Relaxed crystal structures

ScCuCdP2 (P3m1), relaxed in r2SCAN+rVV10:
{"group": "P3m1", "cell": {"a": 3.925, "c": 6.858}, "sites": [["Sc", "1a", 0, 0, 0], ["Cd", "1b", "1/3", "2/3", 0.6034], ["P", "1b", "1/3", "2/3", 0.233], ["Cu", "1c", "2/3", "1/3", 0.2643], ["P", "1c", "2/3", "1/3", 0.7913]]}

LiScCdP2 (P3m1), relaxed in r2SCAN+rVV10:
{"group": "P3m1", "cell": {"a": 4.014, "c": 6.605}, "sites": [["Sc", "1a", 0, 0, 0], ["Cd", "1b", "1/3", "2/3", 0.6006], ["P", "1b", "1/3", "2/3", 0.2111], ["Li", "1c", "2/3", "1/3", 0.3405], ["P", "1c", "2/3", "1/3", 0.773]]}

ScAgCdP2 (P3m1), relaxed in r2SCAN+rVV10:
{"group": "P3m1", "cell": {"a": 4.062, "c": 6.696}, "sites": [["Sc", "1a", 0, 0, 0], ["Cd", "1b", "1/3", "2/3", 0.6032], ["P", "1b", "1/3", "2/3", 0.1956], ["Ag", "1c", "2/3", "1/3", 0.3449], ["P", "1c", "2/3", "1/3", 0.772]]}

YCuCdP2 (P3m1), relaxed in r2SCAN:
{"group": "P3m1", "cell": {"a": 4.039, "c": 7.035}, "sites": [["Y", "1a", 0, 0, 0], ["Cd", "1b", "1/3", "2/3", 0.6043], ["P", "1b", "1/3", "2/3", 0.241], ["Cu", "1c", "2/3", "1/3", 0.284], ["P", "1c", "2/3", "1/3", 0.7706]]}

YCuCdP2 (P21/m), relaxed in r2SCAN+rVV10:
{"group": "P2_1/m", "cell": {"a": 7.078, "b": 4.059, "c": 6.629, "beta": 88.36}, "sites": [["Y", "2e", 0.7656, 0.25, -0.0077], ["Cu", "2e", 0.0784, 0.25, 0.6388], ["Cd", "2e", 0.3992, 0.25, 0.3674], ["P", "2e", 0.0601, 0.25, 0.2583], ["P", "2e", 0.4048, 0.25, 0.7669]]}

LiLaCdSb2 (P3m1), relaxed in r2SCAN:
{"group": "P3m1", "cell": {"a": 4.687, "c": 7.586}, "sites": [["La", "1a", 0, 0, 0], ["Cd", "1b", "1/3", "2/3", 0.6104], ["Sb", "1b", "1/3", "2/3", 0.2361], ["Li", "1c", "2/3", "1/3", 0.3588], ["Sb", "1c", "2/3", "1/3", 0.7483]]}

YAgCdP2 (P3m1), relaxed in r2SCAN+rVV10:
{"group": "P3m1", "cell": {"a": 4.174, "c": 6.831}, "sites": [["Y", "1a", 0, 0, 0], ["Cd", "1b", "1/3", "2/3", 0.6044], ["P", "1b", "1/3", "2/3", 0.2137], ["Ag", "1c", "2/3", "1/3", 0.3432], ["P", "1c", "2/3", "1/3", 0.758]]}

LaAgCdAs2 (P3m1), relaxed in r2SCAN:
{"group": "P3m1", "cell": {"a": 4.429, "c": 7.158}, "sites": [["La", "1a", 0, 0, 0], ["Cd", "1b", "1/3", "2/3", 0.6054], ["As", "1b", "1/3", "2/3", 0.2255], ["Ag", "1c", "2/3", "1/3", 0.3453], ["As", "1c", "2/3", "1/3", 0.7472]]}

LaAgCdAs2 (P3m1), relaxed in r2SCAN+rVV10:
{"group": "P3m1", "cell": {"a": 4.407, "c": 7.118}, "sites": [["La", "1a", 0, 0, 0], ["Cd", "1b", "1/3", "2/3", 0.6059], ["As", "1b", "1/3", "2/3", 0.2258], ["Ag", "1c", "2/3", "1/3", 0.3461], ["As", "1c", "2/3", "1/3", 0.7477]]}

LaAuCdP2 (P3m1), relaxed in r2SCAN:
{"group": "P3m1", "cell": {"a": 4.276, "c": 7.167}, "sites": [["La", "1a", 0, 0, 0], ["Cd", "1b", "1/3", "2/3", 0.6144], ["P", "1b", "1/3", "2/3", 0.2475], ["Au", "1c", "2/3", "1/3", 0.3018], ["P", "1c", "2/3", "1/3", 0.7563]]}

LaAgCdP2 (P3m1), relaxed in r2SCAN+rVV10:
{"group": "P3m1", "cell": {"a": 4.288, "c": 6.979}, "sites": [["La", "1a", 0, 0, 0], ["Cd", "1b", "1/3", "2/3", 0.6077], ["P", "1b", "1/3", "2/3", 0.2289], ["Ag", "1c", "2/3", "1/3", 0.3445], ["P", "1c", "2/3", "1/3", 0.7455]]}
